Relaxed point defects in Sr4Li4AsSb3 (Pmn21)

Each is one defect in a periodic cell, named by the atoms that it adds and removes. Nearby atoms may have rearranged, and its site needn't be the most stable one. Unless it was free, the lattice is the bulk crystal's, which may come from another functional.

Sb in place of one Sr atom (As4Li16Sb13Sr15, charge -4, atomic moments summing to 0.4 μB), relaxed in r2SCAN+rVV10:
48
Lattice="0 -8.3392 -7.9272 0 8.3392 -7.9272 9.4812 0 -7.9272" pbc="T T T"
Sr 7.034 -0.494 -19.779
Sb 7.131 2.897 -18.161
As 4.602 -1.163 -17.704
Li 9.477 -6.34 -17.621
Li 8.014 -3.405 -16.516
Sr 7.061 0.265 -15.991
Sr 2.185 0.53 -15.824
Sb 9.396 -5.483 -14.992
Li 4.608 -1.293 -14.808
Sb 2.407 -2.901 -14.208
Sb 7.087 5.444 -14.198
Sb 6.961 -2.53 -14.042
Sb 4.662 1.419 -13.784
Li 7.134 2.751 -13.368
Li 7.242 -5.628 -13.283
As 0.031 0.515 -13.317
Li 2.185 2.66 -13.272
Sr 0.008 -3.84 -11.918
Sr 4.794 -3.662 -11.894
Sr 2.481 -0.511 -11.862
Sr 7.234 -0.077 -11.938
Sr 4.687 4.652 -11.885
Li 0.01 1.39 -10.803
Li 4.729 1.428 -10.654
Li 4.748 -6.918 -10.635
Sb 2.476 -5.423 -10.355
Sb 7.015 2.919 -10.374
Sb 2.357 2.893 -10.222
As 4.901 -1.165 -9.784
Sb 0.021 -1.3 -9.705
Li 7.056 -2.555 -9.268
Li 2.441 5.8 -9.249
Li 1.401 -3.51 -8.522
Sr 2.435 0.246 -8.068
Sr 4.629 -4.335 -8.044
Sr 0.009 3.756 -8.011
Sr 4.875 3.974 -8.029
Sr 7.251 0.481 -7.926
Li 0.004 -1.408 -6.758
Li 4.861 -1.311 -6.791
Li 0.008 6.735 -6.693
Sb 2.507 -2.556 -6.107
As 0.003 1.378 -5.999
Sb 4.812 1.396 -5.845
Li 2.364 2.747 -5.438
Sr 0.001 -3.682 -4.159
Sr 2.25 -0.089 -3.992
Sb 0.004 -1.252 -1.811

Li in place of one As atom (As3Li17Sb12Sr16, charge +4), loosely relaxed in r2SCAN+rVV10:
48
Lattice="0 -8.3392 -7.9272 0 8.3392 -7.9272 9.4812 0 -7.9272" pbc="T T T"
Sr 6.866 -0.459 -19.782
Li 9.473 1.434 -19.075
Sb 7.235 2.751 -18.181
As 4.705 -1.352 -17.722
Li 6.984 -2.696 -17.231
Li 9.48 1.259 -16.697
Sr 9.48 -4.337 -16.075
Sr 2.588 0.275 -16.1
Sr 6.893 0.22 -15.921
Sr 4.747 3.816 -15.929
Li 4.731 -1.538 -14.677
Sb 7.138 -2.888 -14.168
Sb 2.372 -2.799 -14.175
Sb 7.114 5.544 -14.181
Sb 4.697 1.309 -13.721
Li 7.235 2.689 -13.339
Li 6.969 -5.506 -13.117
Li 2.513 2.826 -13.139
Sr 0.005 -3.781 -11.969
Sr 7.134 -0.287 -12.016
Sr 4.71 -3.773 -11.892
Sr 2.609 -0.457 -11.859
Sr 4.766 4.567 -11.894
Li 4.718 -6.895 -10.711
Li 4.751 1.444 -10.707
Li 9.478 1.509 -10.677
Sb 2.242 2.747 -10.255
Sb 2.366 -5.469 -10.227
Sb 7.109 2.865 -10.233
Sb 0.001 -1.239 -9.858
As 4.779 -1.349 -9.792
Li 2.486 -2.694 -9.304
Li 7.039 -2.683 -9.316
Li 2.435 5.655 -9.314
Sr 6.901 0.279 -8.165
Sr 2.589 0.221 -7.985
Sr 4.727 3.815 -7.997
Sr 0.003 3.961 -7.941
Li 4.759 -1.538 -6.756
Li 0.01 6.816 -6.846
Li 0.003 -1.288 -6.718
Sb 2.338 -2.885 -6.245
As 0.003 1.313 -6.077
Sb 4.791 1.312 -5.796
Li 2.268 2.692 -5.406
Sr 2.342 -0.287 -4.095
Sr 0.005 -3.58 -3.925
Sb -0.001 -1.177 -1.752

Li in place of one As atom (As3Li17Sb12Sr16, charge -2, atomic moments summing to 0.5 μB), loosely relaxed in r2SCAN+rVV10:
48
Lattice="0 -8.3392 -7.9272 0 8.3392 -7.9272 9.4812 0 -7.9272" pbc="T T T"
Sr 7.088 -0.355 -19.827
Sb 7.09 2.852 -18.03
As 4.739 -1.278 -17.636
Li 7.017 -2.643 -17.101
Sr 2.355 0.364 -15.862
Sr 7.116 0.345 -15.833
Sr 9.475 3.724 -15.786
Sr 4.695 3.766 -15.793
Li 4.723 -1.445 -14.717
Li 9.455 6.808 -14.649
Sb 2.386 -2.886 -14.105
Sb 7.086 -2.81 -14.08
Sb 7.089 5.417 -14.12
Li 0.016 1.271 -13.666
Sb 4.779 1.291 -13.647
Li 7.079 -5.622 -13.17
Li 2.429 2.741 -13.156
Li 7.217 2.669 -13.165
Sr 0.001 -3.685 -11.872
Sr 2.387 -0.32 -11.901
Sr 7.106 -0.333 -11.899
Sr 4.734 -3.742 -11.819
Sr 4.747 4.602 -11.821
Li 9.479 1.508 -10.749
Li 4.73 -6.942 -10.572
Li 4.742 1.402 -10.577
Li 0.003 1.457 -10.591
Sb 2.371 -5.439 -10.169
Sb 7.105 2.904 -10.168
Sb 2.395 2.86 -10.085
As 4.749 -1.275 -9.725
Sb 0.002 -1.28 -9.63
Li 7.025 -2.683 -9.204
Li 2.458 -2.639 -9.189
Li 2.443 5.675 -9.192
Sr 7.12 0.36 -7.952
Sr 2.359 0.342 -7.897
Sr 4.776 3.794 -7.867
Sr 0.008 -4.537 -7.836
Li 4.754 -1.454 -6.811
Li 0.011 -1.361 -6.573
Sb 2.399 -2.787 -6.153
As 0.007 1.288 -5.737
Sb 4.702 1.3 -5.725
Li 2.272 2.669 -5.222
Sr 0.009 -3.881 -3.969
Sr 2.375 -0.33 -3.968
Sb 0.003 -1.321 -1.814

Li in place of one As atom (As3Li17Sb12Sr16, charge -4), relaxed in r2SCAN+rVV10:
48
Lattice="0 -8.3392 -7.9272 0 8.3392 -7.9272 9.4812 0 -7.9272" pbc="T T T"
Sr 7.185 -0.291 -19.895
Sr 9.476 -3.643 -19.824
Li 4.744 1.365 -18.479
Sb 7.082 2.839 -17.997
As 4.74 -1.284 -17.632
Li 7.018 -2.641 -17.146
Sr 9.475 -4.56 -15.787
Sr 7.105 0.324 -15.824
Sr 2.31 0.359 -15.833
Sr 4.681 3.733 -15.779
Sr 9.467 3.701 -15.792
Li 4.703 -1.466 -14.732
Li 9.476 6.796 -14.659
Sb 2.407 -2.935 -14.105
Sb 7.058 -2.807 -14.089
Sb 7.08 5.414 -14.125
Li 0.01 1.279 -13.652
As 9.478 1.267 -13.663
Sb 4.773 1.28 -13.639
Li 7.077 -5.593 -13.215
Li 7.198 2.656 -13.18
Li 2.432 2.711 -13.113
Sr 7.109 -0.364 -11.913
Sr 2.351 -0.34 -11.917
Sr 4.735 -3.758 -11.827
Sr 4.764 4.645 -11.816
Li 4.736 1.4 -10.61
Li 0.021 1.472 -10.582
Sb 2.376 -5.442 -10.201
Sb 7.1 2.895 -10.206
Sb 2.413 2.867 -10.084
As 4.743 -1.283 -9.743
Sb 0.001 -1.29 -9.597
Li 2.462 -2.651 -9.202
Li 7.018 -2.695 -9.236
Li 2.456 5.662 -9.187
Sr 7.177 0.358 -7.964
Sr 2.353 0.344 -7.902
Sr 4.794 3.764 -7.881
Li 4.766 -1.452 -6.847
Li 0.006 -1.398 -6.588
Sb 2.411 -2.797 -6.163
Sb 4.701 1.276 -5.725
Li 2.279 2.654 -5.24
Sr 0.001 -3.932 -4.005
Sr 2.376 -0.343 -3.977
Li 0.004 1.506 -2.828
Sb 0.005 -1.37 -1.848

Li in place of one As atom (As3Li17Sb12Sr16, charge +1, atomic moments summing to 0.2 μB), relaxed in r2SCAN+rVV10:
48
Lattice="0 -8.3392 -7.9272 0 8.3392 -7.9272 9.4812 0 -7.9272" pbc="T T T"
Sr 9.474 -3.75 -19.813
Sr 6.95 -0.42 -19.782
Li 9.474 1.432 -18.363
Sb 7.126 2.837 -18.106
As 4.733 -1.294 -17.629
Li 7.012 -2.654 -17.103
Sr 2.477 0.316 -15.94
Sr 7.128 0.351 -15.855
Sr 9.478 3.728 -15.787
Sr 4.734 3.799 -15.831
Li 4.764 -1.462 -14.69
Li 9.42 6.784 -14.725
Sb 7.126 -2.868 -14.087
Sb 2.353 -2.807 -14.099
Sb 7.087 5.441 -14.119
Sb 4.776 1.285 -13.659
Li 0.008 1.241 -13.527
Li 7.209 2.668 -13.15
Li 2.458 2.769 -13.168
Li 7.013 -5.598 -13.123
Sr 7.13 -0.33 -11.897
Sr 4.719 -3.746 -11.826
Sr 2.536 -0.371 -11.819
Sr 4.753 4.58 -11.822
Li 9.478 1.505 -10.747
Li 4.72 -6.916 -10.597
Li 4.771 1.425 -10.583
Sb 2.364 2.838 -10.152
Sb 2.374 -5.454 -10.145
Sb 7.115 2.889 -10.124
Sb 0.005 -1.27 -9.723
As 4.755 -1.293 -9.711
Li 7.045 -2.691 -9.206
Li 2.473 -2.645 -9.196
Li 2.421 5.662 -9.206
Sr 6.999 0.308 -8.002
Sr 0.035 -4.455 -7.943
Sr 2.36 0.347 -7.912
Sr 4.732 3.83 -7.902
Li 4.729 -1.478 -6.785
Li 0.009 -1.342 -6.564
Sb 2.382 -2.815 -6.162
As 0.001 1.29 -5.746
Sb 4.709 1.327 -5.734
Li 2.261 2.687 -5.218
Sr 2.366 -0.313 -3.965
Sr 0.027 -3.756 -3.902
Sb 0 -1.248 -1.74

Li in place of one As atom (As3Li17Sb12Sr16, charge -1, atomic moments summing to 0.3 μB), loosely relaxed in r2SCAN+rVV10:
48
Lattice="0 -8.3392 -7.9272 0 8.3392 -7.9272 9.4812 0 -7.9272" pbc="T T T"
Sr 7.038 -0.376 -19.8
Li 9.451 1.444 -18.505
Sb 7.085 2.869 -18.038
As 4.742 -1.284 -17.629
Li 7.018 -2.65 -17.099
Sr 2.402 0.335 -15.905
Sr 9.475 -4.513 -15.834
Sr 7.12 0.356 -15.831
Sr 9.476 3.727 -15.783
Sr 4.719 3.797 -15.805
Li 4.749 -1.453 -14.696
Sb 2.384 -2.875 -14.091
Sb 7.102 -2.817 -14.081
Sb 7.1 5.456 -14.105
Li 0.014 1.291 -13.667
Sb 4.771 1.307 -13.649
Li 2.419 2.738 -13.188
Li 7.216 2.666 -13.163
Li 7.084 -5.612 -13.138
Sr 0.002 -3.749 -11.872
Sr 2.423 -0.341 -11.876
Sr 7.102 -0.345 -11.909
Sr 4.723 -3.717 -11.837
Sr 4.771 4.603 -11.819
Li 9.474 1.487 -10.738
Li 4.726 -6.93 -10.582
Li 4.748 1.396 -10.576
Sb 2.37 -5.451 -10.165
Sb 2.383 2.858 -10.117
Sb 7.116 2.888 -10.14
Sb 0 -1.29 -9.661
As 4.743 -1.28 -9.708
Li 7.021 -2.685 -9.203
Li 2.447 -2.647 -9.193
Li 2.445 5.657 -9.19
Sr 7.083 0.333 -7.983
Sr 2.361 0.357 -7.916
Sr 4.76 3.802 -7.879
Li 4.738 -1.454 -6.777
Li 0.006 6.824 -6.733
Li 0.011 -1.347 -6.565
Sb 2.384 -2.808 -6.153
As 0.004 1.293 -5.731
Sb 4.719 1.305 -5.723
Li 2.283 2.669 -5.233
Sr 2.374 -0.333 -3.964
Sr 0.001 -3.818 -3.922
Sb 0.004 -1.319 -1.785

Li in place of one As atom (As3Li17Sb12Sr16, charge -3, atomic moments summing to 0.2 μB), relaxed in r2SCAN+rVV10:
48
Lattice="0 -8.3392 -7.9272 0 8.3392 -7.9272 9.4812 0 -7.9272" pbc="T T T"
Sr 7.134 -0.329 -19.882
Sr 9.477 -3.674 -19.824
Li 4.742 1.366 -18.504
Sb 7.081 2.85 -18.016
As 4.754 -1.285 -17.637
Li 7.015 -2.652 -17.148
Sr 2.353 0.354 -15.882
Sr 9.466 -4.545 -15.798
Sr 7.101 0.333 -15.833
Sr 4.683 3.744 -15.801
Sr 9.465 3.696 -15.785
Li 4.716 -1.47 -14.732
Sb 2.408 -2.929 -14.116
Sb 7.077 -2.806 -14.091
Sb 7.084 5.399 -14.128
Li 0.008 1.271 -13.672
Sb 4.774 1.29 -13.653
Li 7.078 -5.592 -13.189
Li 2.428 2.729 -13.152
Li 7.205 2.653 -13.169
Sr 7.104 -0.368 -11.908
Sr 2.364 -0.334 -11.918
Sr 4.729 -3.724 -11.817
Sr 4.772 4.629 -11.813
Li 9.48 1.503 -10.771
Li 4.738 1.384 -10.594
Li 0.002 1.466 -10.572
Sb 2.361 -5.446 -10.191
Sb 7.115 2.887 -10.185
Sb 2.402 2.858 -10.099
As 4.739 -1.286 -9.719
Sb -0.001 -1.288 -9.613
Li 7.012 -2.692 -9.21
Li 2.447 -2.649 -9.197
Li 2.468 5.66 -9.193
Sr 7.15 0.339 -7.968
Sr 2.367 0.348 -7.914
Sr 4.793 3.752 -7.885
Li 4.762 -1.465 -6.829
Li 0.004 6.789 -6.701
Li 0.013 -1.365 -6.58
Sb 2.392 -2.807 -6.165
As -0.001 1.275 -5.744
Sb 4.71 1.274 -5.728
Li 2.283 2.653 -5.237
Sr 0.002 -3.866 -3.965
Sr 2.384 -0.35 -3.969
Sb 0.01 -1.348 -1.828

Li in place of one Sb atom (As4Li17Sb11Sr16, charge +4), relaxed in r2SCAN+rVV10:
48
Lattice="0 -8.3392 -7.9272 0 8.3392 -7.9272 9.4812 0 -7.9272" pbc="T T T"
Li 9.478 -1.046 -20.854
Sr 6.824 -0.302 -19.807
Li 9.473 1.388 -18.834
Sb 7.131 2.889 -18.133
Sb 9.48 -1.282 -17.891
As 4.664 -1.304 -17.698
Li 7.053 -2.7 -17.228
Sr 7.138 0.296 -15.952
Sr 2.48 0.424 -15.85
Sr 4.701 3.808 -15.893
Sr 9.478 3.45 -15.796
Li 4.754 -1.475 -14.81
Sb 7.243 5.584 -14.252
Sb 7.119 -2.863 -14.173
Sb 2.239 -2.752 -14.248
As 0.004 1.283 -13.856
Sb 4.792 1.347 -13.742
Li 7.164 -5.691 -13.262
Li 2.335 2.651 -13.262
Li 7.207 2.669 -13.237
Sr 6.971 -0.313 -12.051
Sr 0.005 -3.892 -11.926
Sr 4.737 -3.807 -11.928
Sr 2.647 -0.304 -11.88
Sr 4.733 4.545 -11.934
Li 9.473 1.605 -11.018
Li 4.697 -6.897 -10.549
Li 4.769 1.448 -10.547
Sb 2.349 -5.544 -10.222
Sb 7.125 2.803 -10.217
Sb 2.343 2.885 -10.204
As 4.82 -1.286 -9.769
Li 2.41 -2.699 -9.306
Li 6.869 -2.78 -9.211
Li 2.605 5.552 -9.191
Sr 0.006 -4.594 -7.984
Sr 2.348 0.29 -8.02
Sr 4.772 3.806 -7.96
Sr 6.989 0.418 -7.918
Li 0.007 6.745 -7.308
Li 4.735 -1.476 -6.878
Li 0.002 -1.407 -6.587
Sb 2.361 -2.853 -6.25
Sb 4.695 1.35 -5.819
As 0.002 1.166 -5.704
Li 2.281 2.664 -5.315
Sr 0.01 -3.978 -4.155
Sr 2.505 -0.318 -4.115

Li in place of one Sb atom (As4Li17Sb11Sr16, charge -2, atomic moments summing to 0.5 μB), loosely relaxed in r2SCAN+rVV10:
48
Lattice="0 -8.3392 -7.9272 0 8.3392 -7.9272 9.4812 0 -7.9272" pbc="T T T"
Li 9.478 -1.365 -22.367
As 9.48 1.272 -21.552
Sr 7.081 -0.336 -19.806
Li 9.47 1.48 -18.708
Li 4.731 1.362 -18.504
Sb 7.085 2.814 -18.053
As 4.791 -1.286 -17.638
Sb 9.477 -1.303 -17.633
Li 7.045 -2.665 -17.123
Sr 2.319 0.321 -15.917
Sr 7.152 0.343 -15.861
Sr 4.729 3.791 -15.819
Sr 9.467 3.837 -15.849
Li 4.753 -1.463 -14.751
Sb 7.113 -2.883 -14.135
Sb 2.378 -2.842 -14.093
Sb 7.098 5.488 -14.068
Sb 4.738 1.28 -13.661
Li 7.225 -5.679 -13.155
Li 7.197 2.657 -13.164
Li 2.266 2.666 -13.136
Sr 0.007 -3.792 -11.863
Sr 7.145 -0.375 -11.864
Sr 2.392 -0.337 -11.868
Sr 4.791 -3.716 -11.805
Sr 4.692 4.606 -11.82
Li 4.751 1.363 -10.571
Sb 2.392 -5.434 -10.161
Sb 2.387 2.826 -10.125
Sb 7.093 2.876 -10.149
As 4.683 -1.28 -9.707
Li 9.472 -1.314 -9.689
Li 2.434 -2.669 -9.205
Li 6.957 -2.679 -9.237
Li 2.5 5.676 -9.245
Sr 2.336 0.339 -7.951
Sr 7.162 0.284 -7.987
Sr 0.007 -4.663 -7.865
Sr 4.748 3.8 -7.905
Li 4.732 -1.468 -6.823
Li 0.005 -1.398 -6.562
Sb 2.368 -2.883 -6.206
As 0.001 1.332 -5.796
Sb 4.745 1.292 -5.753
Li 2.303 2.676 -5.257
Sr 2.344 -0.369 -3.96
Sr -0.001 -3.714 -3.843
Li 0.02 1.525 -2.857

Li in place of one Sb atom (As4Li17Sb11Sr16, charge -4), loosely relaxed in r2SCAN+rVV10:
48
Lattice="0 -8.3392 -7.9272 0 8.3392 -7.9272 9.4812 0 -7.9272" pbc="T T T"
Li 9.478 -1.406 -22.399
As 9.478 1.263 -21.515
Sr 7.096 -0.343 -19.811
Li 4.719 1.347 -18.512
Sb 7.08 2.809 -18.053
As 4.794 -1.279 -17.631
Sb 9.478 -1.296 -17.619
Li 7.025 -2.67 -17.138
Sr 2.269 0.266 -15.966
Sr 7.144 0.345 -15.869
Sr 4.714 3.74 -15.819
Li 4.744 -1.463 -14.735
Li 9.477 -1.397 -14.431
Sb 7.108 -2.899 -14.155
Sb 7.081 5.47 -14.063
Sb 2.392 -2.843 -14.05
Sb 4.737 1.269 -13.654
Li 2.257 2.651 -13.152
Li 7.189 2.671 -13.164
Li 7.231 -5.669 -13.146
Sr 0.02 -3.784 -11.864
Sr 2.401 -0.341 -11.866
Sr 4.805 -3.695 -11.78
Sr 7.185 -0.363 -11.834
Sr 4.678 4.619 -11.812
Li 0 1.513 -10.79
Li 4.769 1.365 -10.562
Sb 2.402 -5.431 -10.163
Sb 2.41 2.815 -10.122
Sb 7.072 2.913 -10.142
As 4.697 -1.287 -9.697
Li 9.473 -1.301 -9.69
Li 2.487 5.644 -9.26
Li 2.457 -2.668 -9.214
Li 6.965 -2.676 -9.19
Sr 7.21 0.295 -8.004
Sr 0.002 3.894 -7.951
Sr 0.008 -4.723 -7.888
Sr 2.322 0.359 -7.948
Sr 4.744 3.792 -7.897
Li 4.741 -1.481 -6.862
Sb 2.378 -2.888 -6.232
Sb 4.748 1.275 -5.762
As 0 1.383 -5.829
Li 2.304 2.689 -5.287
Sr 2.282 -0.347 -3.957
Sr 0.009 -3.677 -3.831
Li 0.001 1.535 -2.828

Li in place of one Sb atom (As4Li17Sb11Sr16, charge +3, atomic moments summing to 0.2 μB), loosely relaxed in r2SCAN+rVV10:
48
Lattice="0 -8.3392 -7.9272 0 8.3392 -7.9272 9.4812 0 -7.9272" pbc="T T T"
Li 9.479 -1.083 -20.957
Sr 6.837 -0.321 -19.796
Li 9.475 1.399 -18.87
Sb 7.124 2.864 -18.131
As 4.674 -1.32 -17.692
Li 7.058 -2.706 -17.231
Sr 7.13 0.277 -15.967
Sr 2.438 0.404 -15.872
Sr 4.725 3.829 -15.901
Sr 9.477 3.482 -15.796
Li 4.742 -1.471 -14.806
Sb 7.116 -2.856 -14.166
Sb 2.245 -2.768 -14.231
Sb 7.241 5.573 -14.233
As 0.001 1.294 -13.844
Sb 4.786 1.341 -13.747
As 9.48 1.184 -13.65
Li 7.179 -5.685 -13.248
Li 2.31 2.661 -13.247
Li 7.209 2.659 -13.229
Sr 7.017 -0.322 -11.989
Sr 0.002 -3.905 -11.923
Sr 4.73 -3.791 -11.923
Sr 2.634 -0.313 -11.875
Sr 4.747 4.549 -11.924
Li 9.479 1.541 -10.951
Li 4.694 -6.902 -10.552
Li 4.774 1.432 -10.539
Sb 2.357 -5.526 -10.207
Sb 7.123 2.808 -10.205
Sb 2.351 2.874 -10.208
Sb 0.001 -1.277 -9.962
As 4.808 -1.283 -9.762
Li 2.421 -2.694 -9.307
Li 6.944 -2.744 -9.238
Li 2.53 5.594 -9.229
Sr 0.002 -4.584 -7.965
Sr 2.348 0.286 -8.027
Sr 4.751 3.83 -7.975
Sr 7.038 0.401 -7.947
Li 0.007 6.701 -7.471
Li 4.744 -1.467 -6.877
Li 0 -1.398 -6.593
Sb 2.363 -2.85 -6.243
Sb 4.692 1.339 -5.812
Li 2.279 2.655 -5.3
Sr 0 -3.873 -4.064
Sr 2.462 -0.333 -4.064

Li in place of one Sb atom (As4Li17Sb11Sr16, charge +1, atomic moments summing to 0.3 μB), loosely relaxed in r2SCAN+rVV10:
48
Lattice="0 -8.3392 -7.9272 0 8.3392 -7.9272 9.4812 0 -7.9272" pbc="T T T"
As 9.477 1.293 -21.642
Sr 7.06 -0.332 -19.804
Li 9.474 1.453 -18.702
Sb 7.102 2.854 -18.066
As 4.785 -1.298 -17.656
Li 7.064 -2.676 -17.124
Sr 7.122 0.331 -15.876
Sr 2.439 0.37 -15.863
Sr 9.459 3.661 -15.765
Sr 4.73 3.805 -15.83
Li 4.76 -1.472 -14.737
Sb 2.322 -2.814 -14.178
Li 0.008 -1.289 -14.208
Sb 7.155 5.524 -14.161
Sb 7.112 -2.867 -14.112
Sb 4.753 1.315 -13.657
Li 7.188 -5.681 -13.185
Li 2.297 2.673 -13.157
Li 7.214 2.658 -13.169
Sr 0.004 -3.791 -11.86
Sr 4.735 -3.758 -11.86
Sr 9.451 -3.817 -11.888
Sr 2.421 -0.341 -11.897
Sr 7.066 -0.349 -11.902
Sr 4.756 4.572 -11.848
Li 4.742 -6.942 -10.575
Li 4.728 1.397 -10.572
Sb 2.371 -5.477 -10.161
Sb 7.124 2.824 -10.152
Sb 2.351 2.909 -10.142
Sb 0.004 -1.287 -9.719
As 4.698 -1.26 -9.72
Li 9.478 -1.414 -9.453
Li 6.897 -2.705 -9.255
Li 2.433 -2.665 -9.201
Li 2.6 5.673 -9.206
Sr 2.344 0.345 -7.951
Sr 0.006 -4.608 -7.894
Sr 7.034 0.338 -7.941
Sr 4.756 3.807 -7.913
Li 4.715 -1.47 -6.802
Li 0.004 -1.391 -6.616
Sb 2.362 -2.864 -6.166
As 0.002 1.253 -5.727
Sb 4.727 1.314 -5.741
Li 2.282 2.67 -5.248
Sr 2.42 -0.347 -3.964
Li 0.024 1.529 -2.95

Li in place of one Sb atom (As4Li17Sb11Sr16, charge -1, atomic moments summing to 0.2 μB), loosely relaxed in r2SCAN+rVV10:
48
Lattice="0 -8.3392 -7.9272 0 8.3392 -7.9272 9.4812 0 -7.9272" pbc="T T T"
Li 9.48 -1.348 -22.323
Sr 7.073 -0.361 -19.823
Li 9.472 1.471 -18.721
Li 4.733 1.363 -18.491
Sb 7.099 2.836 -18.059
As 4.777 -1.297 -17.634
Li 7.032 -2.668 -17.131
Sr 2.35 0.336 -15.87
Sr 7.144 0.341 -15.862
Sr 9.48 -4.619 -15.797
Sr 4.723 3.788 -15.825
Sr 9.477 3.788 -15.787
Li 4.758 -1.46 -14.747
Sb 7.118 -2.865 -14.113
Sb 2.372 -2.838 -14.106
Sb 7.105 5.486 -14.095
As 0.001 1.271 -13.665
Sb 4.744 1.293 -13.663
Li 7.232 -5.678 -13.154
Li 7.201 2.67 -13.173
Li 2.274 2.662 -13.148
Sr 0.006 -3.797 -11.879
Sr 2.401 -0.353 -11.886
Sr 7.104 -0.348 -11.903
Sr 4.759 -3.751 -11.832
Sr 4.731 4.587 -11.831
Li 9.476 1.505 -10.818
Li 4.738 1.371 -10.556
Sb 2.378 -5.463 -10.148
Sb 2.381 2.833 -10.135
Sb 7.1 2.869 -10.136
Sb 0.001 -1.303 -9.707
As 4.71 -1.284 -9.704
Li 2.449 -2.664 -9.209
Li 6.953 -2.686 -9.224
Li 2.488 5.668 -9.24
Sr 2.344 0.347 -7.94
Sr 7.12 0.328 -7.93
Sr 4.75 3.796 -7.901
Li 4.732 -1.462 -6.814
Li 0.009 -1.381 -6.56
Sb 2.371 -2.873 -6.197
As 0 1.318 -5.775
Sb 4.742 1.302 -5.746
Li 2.3 2.676 -5.253
Sr 2.366 -0.35 -3.98
Sr 0.004 -3.748 -3.906
Li 0.004 -1.318 -1.75

Li in place of one Sb atom (As4Li17Sb11Sr16, charge -3, atomic moments summing to 0.2 μB), loosely relaxed in r2SCAN+rVV10:
48
Lattice="0 -8.3392 -7.9272 0 8.3392 -7.9272 9.4812 0 -7.9272" pbc="T T T"
As 9.477 1.26 -21.53
Sr 7.076 -0.343 -19.809
Li 9.47 1.482 -18.72
Sb 7.088 2.807 -18.049
As 4.795 -1.266 -17.631
Sb 9.478 -1.297 -17.632
Li 7.031 -2.663 -17.13
Sr 2.263 0.277 -15.955
Sr 7.147 0.338 -15.857
Sr 4.714 3.781 -15.828
Li 4.743 -1.457 -14.746
Li 0.003 -1.393 -14.444
Sb 2.391 -2.852 -14.069
Sb 7.116 -2.889 -14.143
Sb 7.094 5.478 -14.071
Sb 4.732 1.276 -13.671
As 9.478 1.351 -13.747
Li 2.264 2.658 -13.157
Li 7.185 2.662 -13.165
Li 7.234 -5.676 -13.146
Sr 0.014 -3.794 -11.865
Sr 7.168 -0.374 -11.857
Sr 2.406 -0.336 -11.868
Sr 4.812 -3.706 -11.79
Sr 4.669 4.629 -11.807
Li 9.479 1.543 -10.735
Li 4.725 -6.976 -10.586
Li 4.763 1.37 -10.567
Sb 2.409 -5.42 -10.157
Sb 7.072 2.917 -10.15
Sb 2.396 2.806 -10.122
As 4.686 -1.282 -9.699
Li 9.475 -1.289 -9.7
Li 2.489 5.645 -9.259
Li 2.447 -2.662 -9.209
Li 6.967 -2.678 -9.219
Sr 7.215 0.295 -8.011
Sr 2.336 0.35 -7.951
Sr 0.003 -4.715 -7.874
Sr 4.759 3.787 -7.908
Sr 0.002 3.85 -7.918
Li 4.74 -1.466 -6.844
Li 0.001 -1.402 -6.553
Sb 2.367 -2.881 -6.217
Sb 4.745 1.279 -5.75
Li 2.308 2.675 -5.266
Sr 2.298 -0.353 -3.945
Sr 0.008 -3.693 -3.817

Sr in place of one As atom (As3Li16Sb12Sr17, charge +1, atomic moments summing to 0.5 μB), relaxed in r2SCAN+rVV10:
48
Lattice="0 -8.3392 -7.9272 0 8.3392 -7.9272 9.4812 0 -7.9272" pbc="T T T"
Sr 6.72 -0.562 -19.77
Sb 7.194 2.752 -18.183
As 4.677 -1.353 -17.643
Li 9.478 1.37 -17.422
Li 7.03 -2.713 -17.131
Sr 2.374 0.325 -15.889
Sr 7.015 0.268 -15.869
Sr 4.769 3.79 -15.903
Sr 9.478 3.863 -15.8
Li 4.708 -1.488 -14.726
Li 9.472 6.826 -14.635
Sb 7.082 -2.795 -14.155
Sb 2.384 -2.896 -14.133
Sb 7.091 5.423 -14.146
Sb 4.781 1.303 -13.689
Li 6.953 -5.479 -13.355
Li 2.556 2.856 -13.344
Li 7.231 2.653 -13.239
Sr 0.007 1.194 -12.419
Sr 0.001 -3.767 -11.911
Sr 4.745 -3.807 -11.871
Sr 7.129 -0.325 -11.946
Sr 4.74 4.53 -11.869
Sr 2.761 -0.556 -11.831
Li 9.477 1.492 -10.71
Li 4.687 -6.934 -10.591
Li 4.793 1.405 -10.584
Sb 2.293 2.756 -10.252
Sb 2.36 -5.473 -10.171
Sb 7.119 2.867 -10.164
Sb 0.004 -1.277 -9.839
As 4.814 -1.352 -9.715
Li 2.436 -2.714 -9.202
Li 7.056 -2.675 -9.246
Li 2.413 5.67 -9.249
Sr 7.121 0.332 -7.964
Sr 4.704 3.807 -7.972
Sr 0.003 -4.577 -7.865
Sr 2.475 0.276 -7.946
Li 4.783 -1.501 -6.838
Li 0.012 -1.336 -6.702
Sb 2.398 -2.788 -6.231
As 0.002 1.286 -5.931
Sb 4.712 1.32 -5.763
Li 2.254 2.664 -5.308
Sr -0.001 -3.645 -3.978
Sr 2.351 -0.309 -4.021
Sb 0.005 -1.275 -1.788
